Relaxed structures from a DFT study of Hacac adsorbed on Co(0001)

They can include metastable forms and reference structures, such as a clean host or a free molecule. Learned potentials proposed many of the starting structures, and made any amorphous part.

A slab (C5Co64H8O2, net moment 102.9 μB), relaxed in rev-vdW-DF2 with the first 32 atoms held:
79
Lattice="9.913 0 0 -4.9565 8.5849 0 0 0 22.5" pbc="T T F"
Co 0 1.431 6
Co 2.478 1.431 6
Co 4.957 1.431 6
Co 7.435 1.431 6
Co -1.239 3.577 6
Co 1.239 3.577 6
Co 3.717 3.577 6
Co 6.196 3.577 6
Co -2.478 5.723 6
Co 0 5.723 6
Co 2.478 5.723 6
Co 4.957 5.723 6
Co -3.717 7.87 6
Co -1.239 7.87 6
Co 1.239 7.87 6
Co 3.717 7.87 6
Co 1.239 0.715 8.001
Co 3.717 0.715 8.001
Co 6.196 0.715 8.001
Co 8.674 0.715 8.001
Co 0 2.862 8.001
Co 2.478 2.862 8.001
Co 4.957 2.862 8.001
Co 7.435 2.862 8.001
Co -1.239 5.008 8.001
Co 1.239 5.008 8.001
Co 3.717 5.008 8.001
Co 6.196 5.008 8.001
Co -2.478 7.154 8.001
Co 0 7.154 8.001
Co 2.478 7.154 8.001
Co 4.957 7.154 8.001
Co -0.01 1.421 10.043
Co 2.49 1.431 10.022
Co 7.45 1.419 10.048
Co -1.231 3.578 10.025
Co 1.246 3.572 10.016
Co -2.48 5.717 10.03
Co -0.002 5.727 10.027
Co 2.483 5.72 10.018
Co 4.968 5.721 10.04
Co -3.723 7.856 10.029
Co -1.23 7.873 10.028
Co 1.242 7.873 10.04
Co 4.967 1.447 10.052
Co 3.736 3.581 10.058
Co 6.201 3.576 10.065
Co 3.723 7.866 10.055
Co 1.279 0.721 11.933
Co 1.2 4.986 11.944
Co 3.726 0.723 11.976
Co 6.19 0.717 11.973
Co 2.463 2.849 11.954
Co 7.485 2.84 11.961
Co 0.016 2.863 11.964
Co -1.235 5.002 11.968
Co 3.647 5.024 11.988
Co 6.248 5 12.038
Co 2.438 7.137 11.98
Co -2.461 7.159 11.951
Co -0.011 7.153 11.974
Co 4.991 7.184 12.033
Co 8.685 0.716 12.055
Co 4.983 2.858 12.071
O 5.182 4.38 13.644
C 3.823 6.41 13.757
C 3.997 4.965 13.948
C 4.843 7.444 13.967
H 2.808 6.755 14.062
O 9.123 0.122 14.195
H -0.105 0.798 14.386
H 3.093 3.153 14.678
H -3.46 6.257 14.77
H -3.168 8.009 14.832
C 3.13 4.225 14.928
H 2.107 4.626 14.936
C -3.939 7.23 14.941
H 3.558 4.329 15.942
H 5.585 7.259 15.976

A slab (C5Co64H8O2, net moment 103 μB), relaxed in rev-vdW-DF2 with the first 32 atoms held:
79
Lattice="9.913 0 0 -4.9565 8.5849 0 0 0 22.5" pbc="T T F"
Co 0 1.431 6
Co 2.478 1.431 6
Co 4.957 1.431 6
Co 7.435 1.431 6
Co -1.239 3.577 6
Co 1.239 3.577 6
Co 3.717 3.577 6
Co 6.196 3.577 6
Co -2.478 5.723 6
Co 0 5.723 6
Co 2.478 5.723 6
Co 4.957 5.723 6
Co -3.717 7.87 6
Co -1.239 7.87 6
Co 1.239 7.87 6
Co 3.717 7.87 6
Co 1.239 0.715 8.001
Co 3.717 0.715 8.001
Co 6.196 0.715 8.001
Co 8.674 0.715 8.001
Co 0 2.862 8.001
Co 2.478 2.862 8.001
Co 4.957 2.862 8.001
Co 7.435 2.862 8.001
Co -1.239 5.008 8.001
Co 1.239 5.008 8.001
Co 3.717 5.008 8.001
Co 6.196 5.008 8.001
Co -2.478 7.154 8.001
Co 0 7.154 8.001
Co 2.478 7.154 8.001
Co 4.957 7.154 8.001
Co 0.002 1.44 10.04
Co 2.486 1.425 10.031
Co 4.962 1.429 10.036
Co 1.24 3.584 10.014
Co 3.729 3.575 10.025
Co -2.476 5.724 10.012
Co 2.465 5.717 10.045
Co 4.954 5.727 10.02
Co -3.716 7.871 10.023
Co 3.715 7.872 10.027
Co 7.436 1.44 10.052
Co -1.222 3.556 10.061
Co 6.215 3.57 10.052
Co 0.016 5.713 10.075
Co -1.22 7.859 10.052
Co 1.23 7.863 10.051
Co -1.311 5.014 11.939
Co 6.143 5.039 11.947
Co 1.253 0.704 11.965
Co 3.727 0.716 11.976
Co 6.204 0.726 11.975
Co 8.685 0.714 11.962
Co 2.509 2.847 11.953
Co 4.959 2.855 11.971
Co 3.734 5.006 11.953
Co -2.504 7.17 11.95
Co 2.489 7.167 11.955
Co 4.951 7.171 11.967
Co 0.071 2.833 12.062
Co 7.42 2.885 12.078
Co 1.288 5.005 12.082
Co -0.016 7.136 12.065
O -1.601 4.004 13.677
C 0.814 3.935 13.929
C -0.481 3.255 13.952
C 1.045 5.375 14.021
H -0.884 5.728 14.195
O -0.048 6.257 14.245
H 1.635 3.337 14.345
H 3.114 5.241 14.647
H 2.463 6.902 14.596
H 8.349 1.529 14.659
C 2.221 5.854 14.837
C -0.692 2.138 14.944
H 0.191 1.488 15.003
H -0.885 2.57 15.943
H 1.967 5.804 15.912

A slab (C5Co64H8O2, net moment 102.9 μB), relaxed in rev-vdW-DF2 with the first 32 atoms held:
79
Lattice="9.913 0 0 -4.9565 8.5849 0 0 0 22.5" pbc="T T F"
Co 0 1.431 6
Co 2.478 1.431 6
Co 4.957 1.431 6
Co 7.435 1.431 6
Co -1.239 3.577 6
Co 1.239 3.577 6
Co 3.717 3.577 6
Co 6.196 3.577 6
Co -2.478 5.723 6
Co 0 5.723 6
Co 2.478 5.723 6
Co 4.957 5.723 6
Co -3.717 7.87 6
Co -1.239 7.87 6
Co 1.239 7.87 6
Co 3.717 7.87 6
Co 1.239 0.715 8.001
Co 3.717 0.715 8.001
Co 6.196 0.715 8.001
Co 8.674 0.715 8.001
Co 0 2.862 8.001
Co 2.478 2.862 8.001
Co 4.957 2.862 8.001
Co 7.435 2.862 8.001
Co -1.239 5.008 8.001
Co 1.239 5.008 8.001
Co 3.717 5.008 8.001
Co 6.196 5.008 8.001
Co -2.478 7.154 8.001
Co 0 7.154 8.001
Co 2.478 7.154 8.001
Co 4.957 7.154 8.001
Co 0.013 1.426 10.023
Co 2.486 1.428 10.016
Co 4.961 1.437 10.028
Co 7.442 1.424 10.022
Co -1.23 3.574 10.035
Co 3.733 3.566 10.047
Co 2.472 5.719 10.037
Co 4.97 5.709 10.036
Co -3.706 7.858 10.029
Co -1.234 7.852 10.035
Co 1.236 7.862 10.024
Co 3.727 7.865 10.02
Co 1.265 3.574 10.074
Co 6.187 3.57 10.073
Co -2.483 5.707 10.056
Co 0.015 5.705 10.055
Co 6.209 0.707 11.945
Co 3.683 5.073 11.949
Co 2.478 7.217 11.947
Co 1.235 0.702 11.956
Co 3.725 0.682 11.956
Co 8.689 0.723 11.962
Co 2.492 2.804 12.039
Co 0.001 2.853 11.964
Co 7.459 2.851 11.958
Co -1.226 5.001 11.982
Co -2.478 7.147 11.978
Co 0.003 7.152 11.976
Co 4.957 7.18 11.953
Co 4.979 2.822 12.086
Co 1.258 5.027 12.083
Co 6.179 5.005 12.051
O 2.644 4.75 13.687
C 3.819 2.645 13.94
C 5.17 3.179 14.045
C 2.576 3.407 13.964
H 4.497 5.017 14.217
H 3.72 1.622 14.328
O 5.372 4.559 14.292
H 6.11 1.316 14.63
H 7.212 2.72 14.588
H 0.524 3.438 14.629
C 6.188 2.393 14.834
C 1.491 3.006 14.93
H 1.39 1.913 14.983
H 6.028 2.57 15.914
H 1.739 3.389 15.937

A slab (C5Co64H8O2, net moment 103 μB), relaxed in rev-vdW-DF2 with the first 32 atoms held:
79
Lattice="9.913 0 0 -4.9565 8.5849 0 0 0 22.5" pbc="T T F"
Co 0 1.431 6
Co 2.478 1.431 6
Co 4.957 1.431 6
Co 7.435 1.431 6
Co -1.239 3.577 6
Co 1.239 3.577 6
Co 3.717 3.577 6
Co 6.196 3.577 6
Co -2.478 5.723 6
Co 0 5.723 6
Co 2.478 5.723 6
Co 4.957 5.723 6
Co -3.717 7.87 6
Co -1.239 7.87 6
Co 1.239 7.87 6
Co 3.717 7.87 6
Co 1.239 0.715 8.001
Co 3.717 0.715 8.001
Co 6.196 0.715 8.001
Co 8.674 0.715 8.001
Co 0 2.862 8.001
Co 2.478 2.862 8.001
Co 4.957 2.862 8.001
Co 7.435 2.862 8.001
Co -1.239 5.008 8.001
Co 1.239 5.008 8.001
Co 3.717 5.008 8.001
Co 6.196 5.008 8.001
Co -2.478 7.154 8.001
Co 0 7.154 8.001
Co 2.478 7.154 8.001
Co 4.957 7.154 8.001
Co 0.003 1.42 10.021
Co 4.96 1.426 10.024
Co 7.434 1.421 10.021
Co -1.232 3.576 10.013
Co -2.487 5.718 10.037
Co 0.006 5.717 10.039
Co 2.478 5.706 10.031
Co 4.962 5.706 10.046
Co -3.711 7.866 10.025
Co -1.243 7.866 10.027
Co 1.238 7.863 10.03
Co 3.717 7.856 10.021
Co 2.479 1.456 10.057
Co 1.265 3.579 10.065
Co 3.716 3.56 10.088
Co 6.199 3.579 10.059
Co -0.014 2.832 11.931
Co -1.259 5 11.947
Co 1.239 0.693 11.959
Co 3.722 0.71 11.957
Co 6.211 0.695 11.965
Co 8.676 0.695 11.96
Co 5.026 2.812 12.023
Co 7.49 2.825 11.952
Co 1.215 5.04 12.019
Co 3.694 5.037 12.011
Co -2.48 7.152 11.973
Co -0.019 7.169 11.967
Co 2.479 7.161 11.958
Co 4.954 7.17 11.954
Co 6.211 5.019 12.071
Co 2.425 2.842 12.181
O 5.315 4.1 13.578
C 4.033 4.498 13.923
C 1.762 3.295 14.148
C 3.171 3.304 14.053
H 0.177 4.466 14.198
O 1.156 4.582 14.181
H 3.685 2.407 14.426
H -0.013 2.147 14.651
H 4.654 6.418 14.681
H 1.525 1.288 14.884
C 1.034 2.267 14.973
C 3.978 5.597 14.959
H 2.96 5.992 15.066
H 4.305 5.19 15.935
H 1.042 2.578 16.034
